Relaxed point defects in Ba2TaScO6 (Fm-3m)

Each is one defect in a periodic cell, named by the atoms that it adds and removes. Nearby atoms may have rearranged, and its site needn't be the most stable one. Unless it was free, the lattice is the bulk crystal's, which may come from another functional.

N in place of one O atom (Ba12NO35Sc6Ta6, charge +1, atomic moments summing to 1.4 μB), relaxed in r2SCAN:
60
Lattice="8.2369 4.1184 -4.1184 4.1184 -8.2369 -4.1184 -4.1184 -4.1184 -8.2369" pbc="T T T"
Ba 6.153 -6.154 -14.389
O 6.119 -8.251 -12.375
Ta 4.118 -8.242 -12.358
O 4.121 -6.241 -12.355
O 8.237 -6.116 -12.358
Sc 4.12 -4.123 -12.352
O 6.235 -4.117 -12.36
Ta 8.228 -4.116 -12.352
O 4.149 -1.976 -12.356
O 2.123 -8.242 -12.349
O 4.126 -8.242 -10.355
O 8.228 -4.118 -10.357
O 4.151 -0.003 -10.382
Ba 2.063 -10.254 -10.256
Ba 2.072 -6.19 -10.307
Ba 6.177 -6.192 -10.307
O -0.009 -4.12 -10.344
Ba 2.045 -2.078 -10.28
Ba 6.18 -2.095 -10.263
O 0.002 -8.239 -10.236
O 4.128 -4.117 -10.236
O 2 -8.232 -8.226
Sc 4.131 -8.235 -8.24
O -0.011 -6.228 -8.237
O 8.227 -6.24 -8.234
O 4.131 -6.119 -8.234
N -2.101 -4.122 -8.236
Sc 0.121 -4.12 -8.237
O 2.152 -4.121 -8.235
Ta 4.137 -4.121 -8.237
O 6.121 -4.12 -8.239
Sc 8.198 -4.121 -8.237
O 10.292 -4.119 -8.238
Ta 12.21 -4.12 -8.237
O 4.129 -2.122 -8.24
O -0.01 -2.013 -8.239
O 8.227 -2 -8.24
Sc 4.12 -0.006 -8.235
O 6.235 0.004 -8.24
Ta 8.228 -0.005 -8.241
Ba 2.046 -6.163 -6.194
Ba 6.182 -6.146 -6.211
O 4.132 -4.124 -6.239
Ba 2.073 -2.05 -6.168
Ba 6.177 -2.051 -6.166
O 8.237 0 -6.242
Ba 6.153 2.032 -6.203
O 4.152 -8.239 -6.093
O -0.011 -4.12 -6.129
O 8.225 -4.122 -6.117
O 4.12 -0.002 -6.117
O 4.153 -6.265 -4.118
O 2.001 -4.133 -4.126
Sc 4.131 -4.118 -4.123
O 0.002 -2.122 -4.118
O 4.125 -2.003 -4.117
O 2.123 -0.008 -4.115
Ta 4.118 0.001 -4.115
O 6.119 0.017 -4.107
Ba 2.063 -2.102 -2.103

N in place of one O atom (Ba26NO77Sc13Ta13, charge -1), loosely relaxed in r2SCAN:
130
Lattice="12.3553 0 -4.1184 4.1184 -12.3553 0 0 4.1184 -12.3553" pbc="T T T"
O 12.357 -4.112 -14.474
O 8.236 -0.007 -14.477
Ba 10.304 -6.183 -14.414
Ba 14.428 -6.204 -14.44
Ba 10.3 -2.058 -14.414
O 12.361 -0.004 -14.353
Ba 10.308 2.087 -14.439
O 12.347 -8.237 -14.346
Ta 4.224 -8.237 -12.355
N 6.125 -8.236 -12.355
Sc 8.229 -8.237 -12.354
Ta 12.363 -8.237 -12.353
O 4.069 -6.214 -12.355
O 8.281 -6.104 -12.353
Sc 4.119 -4.129 -12.355
O 6.248 -4.123 -12.354
Ta 8.248 -4.119 -12.355
O 10.249 -4.106 -12.355
Sc 12.365 -4.121 -12.359
O 14.483 -4.112 -12.351
O 8.246 -2.117 -12.355
O 4.123 -2.002 -12.356
O 12.365 -2 -12.353
O 2.126 0.004 -12.357
Ta 4.127 -0.001 -12.357
O 6.127 -0.016 -12.359
Sc 8.245 0.002 -12.36
O 10.364 -0.006 -12.353
Ta 12.361 0 -12.356
O 4.161 1.986 -12.355
O 8.246 2.118 -12.35
O 10.387 -8.237 -12.344
O 14.365 -8.237 -12.335
O 12.366 -6.236 -12.35
O 12.365 1.996 -12.35
O 8.246 -4.115 -10.355
O 4.123 -0.005 -10.358
O 12.361 -0.002 -10.358
O 4.07 -8.238 -10.332
O 12.363 -8.238 -10.347
Ba 6.185 -6.185 -10.302
Ba 10.306 -6.183 -10.298
Ba 14.418 -6.178 -10.297
Ba 2.064 -2.056 -10.297
Ba 6.183 -2.062 -10.3
Ba 10.303 -2.059 -10.297
Ba 2.066 2.066 -10.303
Ba 6.184 2.061 -10.299
Ba 10.3 2.059 -10.297
O 8.278 -8.237 -10.22
O 4.126 -4.113 -10.233
O 12.359 -4.119 -10.238
O 8.235 -0.001 -10.244
O 10.232 -0.002 -8.26
O 12.354 -10.358 -8.242
Sc 4.121 -8.237 -8.246
O 6.249 -8.237 -8.238
Ta 8.247 -8.237 -8.234
O 10.246 -8.237 -8.219
Sc 12.364 -8.241 -8.231
O 14.481 -8.234 -8.236
O 8.243 -6.237 -8.231
O 4.127 -6.113 -8.232
O 12.359 -6.12 -8.237
Ta 4.125 -4.118 -8.237
O 6.123 -4.111 -8.231
Sc 8.242 -4.116 -8.234
O 10.361 -4.122 -8.239
Ta 12.359 -4.12 -8.237
O 4.122 -2.117 -8.236
O 12.361 -2.124 -8.242
O 8.237 -1.999 -8.244
O 2.003 -0.006 -8.232
Sc 4.119 0.001 -8.239
O 6.236 -0.002 -8.249
Ta 8.238 0 -8.242
Sc 12.355 0 -8.227
O 4.125 2.119 -8.233
O 8.221 -0.001 -6.252
Ba 6.183 -10.297 -6.177
Ba 10.301 -10.298 -6.176
Ba 14.427 -10.323 -6.153
O 8.239 -8.237 -6.232
Ba 6.179 -6.181 -6.18
Ba 10.298 -6.178 -6.175
Ba 14.419 -6.176 -6.176
O 4.122 -4.117 -6.236
O 12.361 -4.124 -6.241
Ba 2.065 -2.056 -6.175
Ba 6.181 -2.057 -6.178
Ba 10.308 -2.033 -6.152
O 4.124 -8.236 -6.115
O 12.358 -8.231 -6.115
O 8.234 -4.124 -6.118
O 4.118 0 -6.124
O 12.305 0 -6.143
O 8.237 -10.356 -4.122
O 4.124 -10.234 -4.124
O 12.338 -10.226 -4.12
Ta 4.122 -8.239 -4.118
O 6.119 -8.232 -4.123
Sc 8.237 -8.239 -4.116
O 10.354 -8.227 -4.117
Ta 12.357 -8.234 -4.117
O 14.352 -8.217 -4.117
O 4.119 -6.238 -4.12
O 12.353 -6.234 -4.118
O 8.229 -6.123 -4.119
O 2.001 -4.126 -4.127
Sc 4.118 -4.119 -4.117
O 6.233 -4.129 -4.119
Ta 8.236 -4.121 -4.119
O 10.23 -4.137 -4.119
Sc 12.355 -4.108 -4.118
O 8.217 -2.131 -4.12
O 4.119 -2.001 -4.123
O 12.304 -2.023 -4.12
O 2.121 0 -4.115
Ta 4.124 0 -4.119
O 6.108 -0.001 -4.136
Sc 8.26 0 -4.12
O 10.287 -0.001 -4.122
Ba 6.186 -10.305 -2.053
O 4.126 -8.233 -2.12
Ba 6.181 -6.183 -2.058
Ba 2.067 -2.052 -2.052
Ba 6.185 -2.055 -2.059
O 4.157 -0.001 -2.131
O 8.243 -8.233 -1.998
O 4.123 -4.124 -2.001

N in place of one O atom (Ba26NO77Sc13Ta13, atomic moments summing to 0.7 μB), loosely relaxed in r2SCAN:
130
Lattice="12.3553 0 -4.1184 4.1184 -12.3553 0 0 4.1184 -12.3553" pbc="T T T"
O 12.359 -4.114 -14.475
O 8.239 -0.005 -14.476
Ba 10.302 -6.172 -14.419
Ba 14.408 -6.176 -14.409
Ba 10.298 -2.06 -14.416
O 12.356 0.003 -14.356
Ba 10.29 2.057 -14.411
O 12.357 -8.236 -14.35
N 6.122 -8.237 -12.356
Sc 8.284 -8.238 -12.355
O 10.38 -8.236 -12.35
Ta 12.368 -8.237 -12.352
O 4.176 -6.254 -12.353
O 12.366 -6.236 -12.356
O 8.223 -6.125 -12.356
Sc 4.126 -4.116 -12.355
O 6.239 -4.115 -12.356
Ta 8.234 -4.122 -12.355
O 10.235 -4.127 -12.357
Sc 12.358 -4.117 -12.355
O 14.477 -4.116 -12.357
O 8.241 -2.124 -12.356
O 4.121 -2 -12.357
O 12.354 -1.999 -12.358
O 2.121 -0.005 -12.356
Ta 4.115 0.002 -12.356
O 6.115 0.006 -12.36
Sc 8.238 -0.003 -12.355
O 10.358 -0.003 -12.357
Ta 12.357 0.001 -12.356
O 4.105 2.004 -12.357
O 12.356 1.998 -12.353
O 8.248 2.116 -12.356
O 14.358 -8.237 -12.336
O 12.354 -8.236 -10.352
O 8.238 -4.122 -10.357
O 4.118 0.001 -10.359
O 12.36 -0.003 -10.36
O 4.032 -8.236 -10.343
Ba 6.181 -6.178 -10.274
Ba 10.304 -6.172 -10.29
Ba 14.419 -6.175 -10.295
Ba 2.061 -2.057 -10.295
Ba 6.177 -2.064 -10.301
Ba 10.298 -2.059 -10.299
Ba 2.062 2.063 -10.277
Ba 6.182 2.056 -10.293
Ba 10.302 2.057 -10.295
O 8.288 -8.236 -10.222
O 4.119 -4.121 -10.236
O 12.356 -4.118 -10.236
O 8.227 -0.003 -10.24
O 6.242 -8.236 -8.254
O 10.231 -0.001 -8.259
O 12.357 -10.356 -8.238
Sc 4.114 -8.237 -8.238
Ta 8.247 -8.237 -8.236
O 10.244 -8.235 -8.216
Sc 12.358 -8.235 -8.236
O 14.478 -8.235 -8.234
O 8.24 -6.238 -8.231
O 4.119 -6.116 -8.234
O 12.359 -6.115 -8.236
Ta 4.12 -4.119 -8.236
O 6.119 -4.117 -8.235
Sc 8.238 -4.12 -8.237
O 10.358 -4.117 -8.236
Ta 12.358 -4.116 -8.237
O 4.121 -2.12 -8.24
O 12.356 -2.12 -8.24
O 8.237 -2 -8.238
O 2 -0.002 -8.238
Sc 4.118 0 -8.239
O 6.237 -0.003 -8.243
Ta 8.238 -0.001 -8.239
Sc 12.349 0 -8.236
O 4.122 2.119 -8.232
Ba 6.178 -10.296 -6.179
Ba 10.298 -10.293 -6.178
Ba 14.407 -10.296 -6.182
O 8.234 -8.235 -6.234
Ba 6.18 -6.176 -6.175
Ba 10.301 -6.179 -6.174
Ba 14.417 -6.174 -6.177
O 4.121 -4.118 -6.238
O 12.357 -4.115 -6.238
Ba 2.059 -2.06 -6.18
Ba 6.177 -2.064 -6.177
Ba 10.288 -2.06 -6.184
O 8.236 -0.001 -6.245
O 4.124 -8.234 -6.114
O 12.364 -8.232 -6.116
O 8.241 -4.12 -6.118
O 4.115 -0.002 -6.122
O 12.268 0 -6.132
O 8.239 -10.356 -4.124
O 4.12 -10.235 -4.121
O 12.347 -10.231 -4.117
O 14.361 -8.253 -4.116
Ta 4.122 -8.238 -4.118
O 6.121 -8.234 -4.118
Sc 8.241 -8.237 -4.118
O 10.36 -8.231 -4.117
Ta 12.358 -8.236 -4.12
O 4.118 -6.239 -4.115
O 12.365 -6.234 -4.118
O 8.247 -6.116 -4.118
O 2.001 -4.12 -4.122
Sc 4.121 -4.118 -4.119
O 6.24 -4.124 -4.116
Ta 8.237 -4.118 -4.12
O 10.242 -4.103 -4.118
Sc 12.364 -4.119 -4.119
O 8.228 -2.123 -4.117
O 4.121 -2 -4.124
O 12.411 -1.982 -4.122
O 2.123 0 -4.101
Ta 4.127 0 -4.121
O 6.123 0 -4.138
Sc 8.232 0.001 -4.12
O 10.317 0 -4.12
Ta 12.318 0 -4.119
Ba 6.181 -10.3 -2.08
O 4.121 -8.239 -2.118
Ba 6.182 -6.179 -2.061
Ba 2.062 -2.059 -2.081
Ba 6.186 -2.065 -2.064
O 4.174 -0.002 -2.134
O 8.239 -8.241 -1.998
O 4.119 -4.117 -1.999
